Relaxed structures from a DFT study of Cu(CF3C(O)CC(CF3)O)(vtms) adsorbed on Cu(111)

They can include metastable forms and reference structures, such as a clean host or a free molecule. Learned potentials proposed many of the starting structures, and made any amorphous part.

A slab (C10Cu101F6H12O2Si), relaxed in rev-vdW-DF2 with the first 50 atoms held:
132
Lattice="12.7551 0 0 -6.3776 11.0463 0 0 0 25" pbc="T T F"
Cu 1.275 0.736 6
Cu 3.826 0.736 6
Cu 6.378 0.736 6
Cu 8.929 0.736 6
Cu 11.48 0.736 6
Cu 0 2.946 6
Cu 2.551 2.946 6
Cu 5.102 2.946 6
Cu 7.653 2.946 6
Cu 10.204 2.946 6
Cu -1.276 5.155 6
Cu 1.275 5.155 6
Cu 3.826 5.155 6
Cu 6.378 5.155 6
Cu 8.929 5.155 6
Cu -2.551 7.364 6
Cu 0 7.364 6
Cu 2.551 7.364 6
Cu 5.102 7.364 6
Cu 7.653 7.364 6
Cu -3.827 9.573 6
Cu -1.276 9.573 6
Cu 1.275 9.573 6
Cu 3.826 9.573 6
Cu 6.378 9.573 6
Cu 0 0 8.083
Cu 2.551 0 8.083
Cu 5.102 0 8.083
Cu 7.653 0 8.083
Cu 10.204 0 8.083
Cu -1.276 2.209 8.083
Cu 1.276 2.209 8.083
Cu 3.826 2.209 8.083
Cu 6.378 2.209 8.083
Cu 8.929 2.209 8.083
Cu -2.551 4.418 8.083
Cu 0 4.418 8.083
Cu 2.551 4.418 8.083
Cu 5.102 4.418 8.083
Cu 7.653 4.418 8.083
Cu -3.827 6.628 8.083
Cu -1.276 6.628 8.083
Cu 1.275 6.628 8.083
Cu 3.826 6.628 8.083
Cu 6.378 6.628 8.083
Cu -5.102 8.837 8.083
Cu -2.551 8.837 8.083
Cu 0 8.837 8.083
Cu 2.551 8.837 8.083
Cu 5.102 8.837 8.083
Cu 7.648 1.472 10.148
Cu -1.277 3.674 10.143
Cu 6.38 3.683 10.149
Cu 8.931 3.67 10.147
Cu -2.559 5.883 10.136
Cu -0.013 5.898 10.141
Cu 2.548 5.902 10.147
Cu 5.11 5.894 10.128
Cu 7.656 5.879 10.131
Cu -1.287 8.109 10.142
Cu 1.265 8.11 10.149
Cu 3.821 8.11 10.138
Cu 6.379 8.109 10.116
Cu -0.006 10.319 10.148
Cu 0.033 1.45 10.195
Cu 2.542 1.488 10.2
Cu 5.071 1.462 10.185
Cu 10.211 1.468 10.153
Cu 1.279 3.683 10.158
Cu 3.819 3.684 10.153
Cu -3.831 8.11 10.154
Cu -5.094 10.311 10.201
Cu -2.577 10.327 10.2
Cu 2.55 10.314 10.157
Cu 5.104 10.308 10.154
Cu 6.37 0.746 12.217
Cu 8.925 0.743 12.219
Cu 11.486 0.729 12.222
Cu 7.657 2.947 12.211
Cu 10.201 2.938 12.222
Cu -0.03 2.956 12.185
Cu 5.133 2.982 12.195
Cu 2.57 3.084 12.221
Cu -1.283 5.145 12.21
Cu 8.925 5.136 12.202
Cu 1.242 5.223 12.184
Cu 3.844 5.225 12.181
Cu 6.373 5.169 12.232
Cu -2.534 7.309 12.178
Cu 7.621 7.309 12.169
Cu -0.011 7.381 12.215
Cu 2.534 7.396 12.208
Cu 5.069 7.374 12.173
Cu 6.335 9.542 12.234
Cu -1.254 9.571 12.185
Cu 1.27 9.591 12.222
Cu 3.81 9.585 12.23
Cu 3.812 0.81 12.331
Cu -3.853 9.449 12.264
Cu 1.295 0.688 12.36
C 2.578 0.775 14.04
Cu 6.332 7.89 14.139
O 2.238 3.131 14.2
O -3.401 9.475 14.228
C 2.179 1.963 14.693
H 6.344 4.385 14.701
C -3.332 10.66 14.689
H 8.9 6.209 14.852
F -1.196 10.295 15.648
F 0.099 2.354 15.756
C 6.339 4.336 15.804
C 1.369 1.941 16.011
C 8.862 6.148 15.953
C -2.445 10.726 15.955
H 6.899 3.433 16.094
H 5.293 4.203 16.126
C 6.031 7.374 16.137
C 6.476 8.679 16.062
H 7.54 8.92 16.149
H 5.791 9.533 16.087
H 4.94 7.232 16.186
H 9.509 5.311 16.261
H -3.452 7.076 16.35
F 4.055 0.922 16.475
F 1.276 0.71 16.573
Si 7.11 5.87 16.562
F 1.893 2.777 16.929
F -2.923 9.914 16.93
C 7.076 5.741 18.438
H 7.662 4.87 18.77
H 6.049 5.619 18.815
H 7.506 6.639 18.903

A slab (C10Cu101F6H12O2Si), relaxed in rev-vdW-DF2 with the first 50 atoms held:
132
Lattice="12.7551 0 0 -6.3776 11.0463 0 0 0 25" pbc="T T F"
Cu 1.275 0.736 6
Cu 3.826 0.736 6
Cu 6.378 0.736 6
Cu 8.929 0.736 6
Cu 11.48 0.736 6
Cu 0 2.946 6
Cu 2.551 2.946 6
Cu 5.102 2.946 6
Cu 7.653 2.946 6
Cu 10.204 2.946 6
Cu -1.276 5.155 6
Cu 1.275 5.155 6
Cu 3.826 5.155 6
Cu 6.378 5.155 6
Cu 8.929 5.155 6
Cu -2.551 7.364 6
Cu 0 7.364 6
Cu 2.551 7.364 6
Cu 5.102 7.364 6
Cu 7.653 7.364 6
Cu -3.827 9.573 6
Cu -1.276 9.573 6
Cu 1.275 9.573 6
Cu 3.826 9.573 6
Cu 6.378 9.573 6
Cu 0 0 8.083
Cu 2.551 0 8.083
Cu 5.102 0 8.083
Cu 7.653 0 8.083
Cu 10.204 0 8.083
Cu -1.276 2.209 8.083
Cu 1.276 2.209 8.083
Cu 3.826 2.209 8.083
Cu 6.378 2.209 8.083
Cu 8.929 2.209 8.083
Cu -2.551 4.418 8.083
Cu 0 4.418 8.083
Cu 2.551 4.418 8.083
Cu 5.102 4.418 8.083
Cu 7.653 4.418 8.083
Cu -3.827 6.628 8.083
Cu -1.276 6.628 8.083
Cu 1.275 6.628 8.083
Cu 3.826 6.628 8.083
Cu 6.378 6.628 8.083
Cu -5.102 8.837 8.083
Cu -2.551 8.837 8.083
Cu 0 8.837 8.083
Cu 2.551 8.837 8.083
Cu 5.102 8.837 8.083
Cu 5.088 1.482 10.143
Cu 7.641 1.481 10.142
Cu 3.82 3.685 10.149
Cu 6.381 3.696 10.138
Cu 8.931 3.687 10.142
Cu -0.006 5.889 10.147
Cu 2.547 5.885 10.143
Cu 5.113 5.904 10.148
Cu 7.662 5.896 10.147
Cu -3.83 8.109 10.149
Cu 1.268 8.098 10.147
Cu 3.824 8.085 10.126
Cu 6.384 8.1 10.132
Cu -2.56 10.313 10.145
Cu -0.015 10.314 10.148
Cu 2.536 10.307 10.134
Cu 5.098 10.313 10.139
Cu -0.014 1.468 10.208
Cu 2.521 1.483 10.202
Cu 10.205 1.466 10.159
Cu -1.246 3.662 10.189
Cu 1.274 3.67 10.185
Cu -2.548 5.889 10.152
Cu -1.283 8.102 10.152
Cu -5.104 10.345 10.185
Cu 11.375 0.645 12.229
Cu 3.837 0.72 12.186
Cu 6.356 0.736 12.214
Cu 8.855 0.724 12.186
Cu 2.636 3.039 12.229
Cu 5.155 2.962 12.181
Cu 7.655 2.956 12.21
Cu 10.178 2.953 12.184
Cu -1.276 5.15 12.221
Cu 1.263 5.195 12.198
Cu 3.857 5.224 12.185
Cu 6.388 5.176 12.211
Cu 8.931 5.158 12.22
Cu -2.559 7.364 12.218
Cu -0.024 7.369 12.214
Cu 2.526 7.364 12.204
Cu 5.103 7.394 12.235
Cu 7.661 7.361 12.207
Cu 3.761 9.522 12.157
Cu 6.381 9.534 12.184
Cu -3.833 9.579 12.219
Cu -1.293 9.57 12.222
Cu 1.239 9.566 12.202
Cu 0.032 2.943 12.343
Cu 1.212 0.718 12.378
C 0.67 1.825 14.075
O 2.846 2.799 14.214
Cu 5.05 9.952 14.209
O 11.195 0.974 14.323
C -0.557 1.692 14.727
C 1.891 2.139 14.718
H 2.319 7.801 14.813
H 2.092 10.93 14.804
H 4.933 7.532 15.181
C 5.466 8.417 15.546
F 10.779 3.389 15.582
H 6.558 8.331 15.559
F 3.286 0.562 15.804
C -0.954 2.567 15.93
C 2.198 7.848 15.91
C 2.071 10.929 15.907
C 2.293 1.456 16.048
H 1.116 7.813 16.114
H 8.908 0.821 16.249
C 4.799 9.44 16.199
H 1.013 10.928 16.217
H 2.65 6.94 16.339
F 0.052 3.345 16.385
F 1.279 0.769 16.633
Si 2.944 9.422 16.61
H 5.422 10.19 16.707
F 2.756 2.35 16.942
F 11.366 1.806 16.966
C 2.841 9.447 18.486
H 1.79 9.431 18.812
H 3.348 8.577 18.929
H 3.305 10.357 18.895

A slab (C10Cu101F6H12O2Si), relaxed in rev-vdW-DF2 with the first 50 atoms held:
132
Lattice="12.7551 0 0 -6.3776 11.0463 0 0 0 25" pbc="T T F"
Cu 1.275 0.736 6
Cu 3.826 0.736 6
Cu 6.378 0.736 6
Cu 8.929 0.736 6
Cu 11.48 0.736 6
Cu 0 2.946 6
Cu 2.551 2.946 6
Cu 5.102 2.946 6
Cu 7.653 2.946 6
Cu 10.204 2.946 6
Cu -1.276 5.155 6
Cu 1.275 5.155 6
Cu 3.826 5.155 6
Cu 6.378 5.155 6
Cu 8.929 5.155 6
Cu -2.551 7.364 6
Cu 0 7.364 6
Cu 2.551 7.364 6
Cu 5.102 7.364 6
Cu 7.653 7.364 6
Cu -3.827 9.573 6
Cu -1.276 9.573 6
Cu 1.275 9.573 6
Cu 3.826 9.573 6
Cu 6.378 9.573 6
Cu 0 0 8.083
Cu 2.551 0 8.083
Cu 5.102 0 8.083
Cu 7.653 0 8.083
Cu 10.204 0 8.083
Cu -1.276 2.209 8.083
Cu 1.276 2.209 8.083
Cu 3.826 2.209 8.083
Cu 6.378 2.209 8.083
Cu 8.929 2.209 8.083
Cu -2.551 4.418 8.083
Cu 0 4.418 8.083
Cu 2.551 4.418 8.083
Cu 5.102 4.418 8.083
Cu 7.653 4.418 8.083
Cu -3.827 6.628 8.083
Cu -1.276 6.628 8.083
Cu 1.275 6.628 8.083
Cu 3.826 6.628 8.083
Cu 6.378 6.628 8.083
Cu -5.102 8.837 8.083
Cu -2.551 8.837 8.083
Cu 0 8.837 8.083
Cu 2.551 8.837 8.083
Cu 5.102 8.837 8.083
Cu -0.005 1.468 10.143
Cu 2.557 1.476 10.138
Cu 5.108 1.478 10.148
Cu 7.656 1.468 10.147
Cu 10.193 1.471 10.143
Cu -1.282 3.68 10.148
Cu 1.275 3.677 10.141
Cu 3.826 3.686 10.141
Cu 6.372 3.691 10.146
Cu 8.923 3.684 10.148
Cu -2.559 5.894 10.15
Cu -0.01 5.89 10.146
Cu 7.646 5.896 10.145
Cu -3.836 8.105 10.146
Cu -1.289 8.109 10.14
Cu -2.551 10.321 10.139
Cu 0.001 10.313 10.139
Cu 2.542 5.903 10.163
Cu 5.098 5.916 10.169
Cu 1.273 8.097 10.161
Cu 3.808 8.096 10.194
Cu 6.367 8.119 10.179
Cu -5.112 10.31 10.159
Cu 2.574 10.292 10.173
Cu 5.097 10.293 10.184
Cu 3.833 0.749 12.212
Cu 6.371 0.748 12.208
Cu 8.926 0.729 12.234
Cu 1.3 0.786 12.181
Cu 11.461 0.778 12.186
Cu -0.016 2.945 12.212
Cu 5.102 2.949 12.214
Cu 7.639 2.949 12.194
Cu 2.552 2.953 12.208
Cu 10.185 2.951 12.205
Cu -1.303 5.15 12.213
Cu 1.225 5.111 12.187
Cu 3.824 5.132 12.183
Cu 6.374 5.162 12.218
Cu 8.915 5.155 12.211
Cu 2.434 7.324 12.245
Cu -2.57 7.363 12.217
Cu -0.072 7.362 12.19
Cu 7.669 7.353 12.208
Cu -3.785 9.58 12.19
Cu -1.281 9.584 12.205
Cu 1.241 9.594 12.198
Cu 5.114 7.374 12.259
Cu 3.852 9.53 12.315
Cu 6.445 9.611 12.253
O 2.63 7.059 14.238
C 4.275 8.789 14.255
O 6.364 9.933 14.252
Cu 2.634 10.213 14.271
H 8.986 2.968 14.561
C 3.696 7.581 14.706
H 6.666 0.055 14.751
C 5.386 9.449 14.876
H 6.046 2.825 15.278
F 4.424 5.389 15.29
H 10.229 2.024 15.423
C 1.117 11.041 15.475
C 9.303 2.603 15.554
H 0.91 8.88 15.577
C 4.363 6.66 15.757
C 1.439 9.774 15.926
F 5.631 7.025 16.07
H 9.539 3.488 16.168
C 6.341 2.622 16.321
Si 7.927 1.62 16.372
C 5.412 9.859 16.371
F 11.579 0.158 16.453
H 5.506 2.096 16.809
H 6.471 3.594 16.821
H 2.101 9.628 16.783
F 3.64 6.631 16.9
F 6.603 9.599 16.933
F 4.455 9.269 17.123
H 9.356 0.589 18.15
C 8.43 1.183 18.127
H 7.643 0.614 18.643
H 8.616 2.102 18.704

A slab (C10Cu101F6H12O2Si), relaxed in rev-vdW-DF2 with the first 50 atoms held:
132
Lattice="12.7551 0 0 -6.3776 11.0463 0 0 0 25" pbc="T T F"
Cu 1.275 0.736 6
Cu 3.826 0.736 6
Cu 6.378 0.736 6
Cu 8.929 0.736 6
Cu 11.48 0.736 6
Cu 0 2.946 6
Cu 2.551 2.946 6
Cu 5.102 2.946 6
Cu 7.653 2.946 6
Cu 10.204 2.946 6
Cu -1.276 5.155 6
Cu 1.275 5.155 6
Cu 3.826 5.155 6
Cu 6.378 5.155 6
Cu 8.929 5.155 6
Cu -2.551 7.364 6
Cu 0 7.364 6
Cu 2.551 7.364 6
Cu 5.102 7.364 6
Cu 7.653 7.364 6
Cu -3.827 9.573 6
Cu -1.276 9.573 6
Cu 1.275 9.573 6
Cu 3.826 9.573 6
Cu 6.378 9.573 6
Cu 0 0 8.083
Cu 2.551 0 8.083
Cu 5.102 0 8.083
Cu 7.653 0 8.083
Cu 10.204 0 8.083
Cu -1.276 2.209 8.083
Cu 1.276 2.209 8.083
Cu 3.826 2.209 8.083
Cu 6.378 2.209 8.083
Cu 8.929 2.209 8.083
Cu -2.551 4.418 8.083
Cu 0 4.418 8.083
Cu 2.551 4.418 8.083
Cu 5.102 4.418 8.083
Cu 7.653 4.418 8.083
Cu -3.827 6.628 8.083
Cu -1.276 6.628 8.083
Cu 1.275 6.628 8.083
Cu 3.826 6.628 8.083
Cu 6.378 6.628 8.083
Cu -5.102 8.837 8.083
Cu -2.551 8.837 8.083
Cu 0 8.837 8.083
Cu 2.551 8.837 8.083
Cu 5.102 8.837 8.083
Cu -0.02 1.483 10.13
Cu 2.546 1.478 10.139
Cu 7.639 1.471 10.148
Cu -1.285 3.688 10.138
Cu 1.272 3.677 10.142
Cu 3.83 3.685 10.15
Cu 6.376 3.683 10.15
Cu 8.923 3.683 10.144
Cu 2.555 5.89 10.148
Cu 5.107 5.894 10.149
Cu 3.835 8.111 10.139
Cu -5.105 10.314 10.125
Cu 2.534 10.315 10.14
Cu 5.079 10.329 10.121
Cu 5.094 1.471 10.151
Cu 10.197 1.475 10.157
Cu -2.546 5.913 10.179
Cu 0.003 5.902 10.168
Cu 7.657 5.901 10.162
Cu -3.806 8.101 10.189
Cu -1.258 8.102 10.195
Cu 1.272 8.099 10.158
Cu 6.39 8.108 10.151
Cu -2.562 10.301 10.179
Cu -0.043 10.295 10.194
Cu 6.354 0.741 12.218
Cu 8.914 0.748 12.209
Cu 11.473 0.748 12.242
Cu 1.243 0.802 12.173
Cu 3.804 0.782 12.214
Cu 7.647 2.946 12.211
Cu 10.196 2.944 12.209
Cu -0.012 2.957 12.202
Cu 2.558 2.959 12.21
Cu 5.106 2.953 12.217
Cu -1.264 5.113 12.207
Cu 1.314 5.115 12.201
Cu 8.932 5.147 12.208
Cu 3.847 5.151 12.218
Cu 6.381 5.151 12.216
Cu 0.103 7.297 12.246
Cu 7.633 7.349 12.226
Cu 2.618 7.355 12.182
Cu 5.112 7.369 12.21
Cu 1.282 9.603 12.184
Cu 3.802 9.587 12.199
Cu 6.29 9.612 12.16
Cu -3.935 9.65 12.197
Cu -2.467 7.324 12.287
Cu -1.384 9.596 12.345
C -1.939 8.477 14.034
O -4.324 8.7 14.105
O 0.34 7.792 14.216
Cu -5.353 10.528 14.205
H 9.992 0.729 14.644
C -3.183 8.297 14.616
C -0.688 8.359 14.688
H 4.969 9.011 15.05
H 0.325 1.735 15.249
F 8.562 6.345 15.516
C 0.382 0.745 15.723
C 10.072 0.924 15.729
F 0.423 10.2 15.691
H 2.551 0.853 15.814
C -3.404 7.4 15.841
H 10.149 2.014 15.866
C 1.646 0.273 16.029
C -0.402 9.158 15.982
C 5.064 9.222 16.129
H 9.131 0.587 16.191
F -2.259 6.902 16.357
Si 11.539 0.022 16.466
H 5.948 8.681 16.503
F -1.517 9.678 16.548
H 4.176 8.795 16.625
H -4.588 10.439 16.663
F -4.04 8.076 16.836
F 0.216 8.396 16.904
C 11.636 0.334 18.317
H 11.731 1.407 18.537
H 6.125 10.866 18.761
H 4.351 11.01 18.819
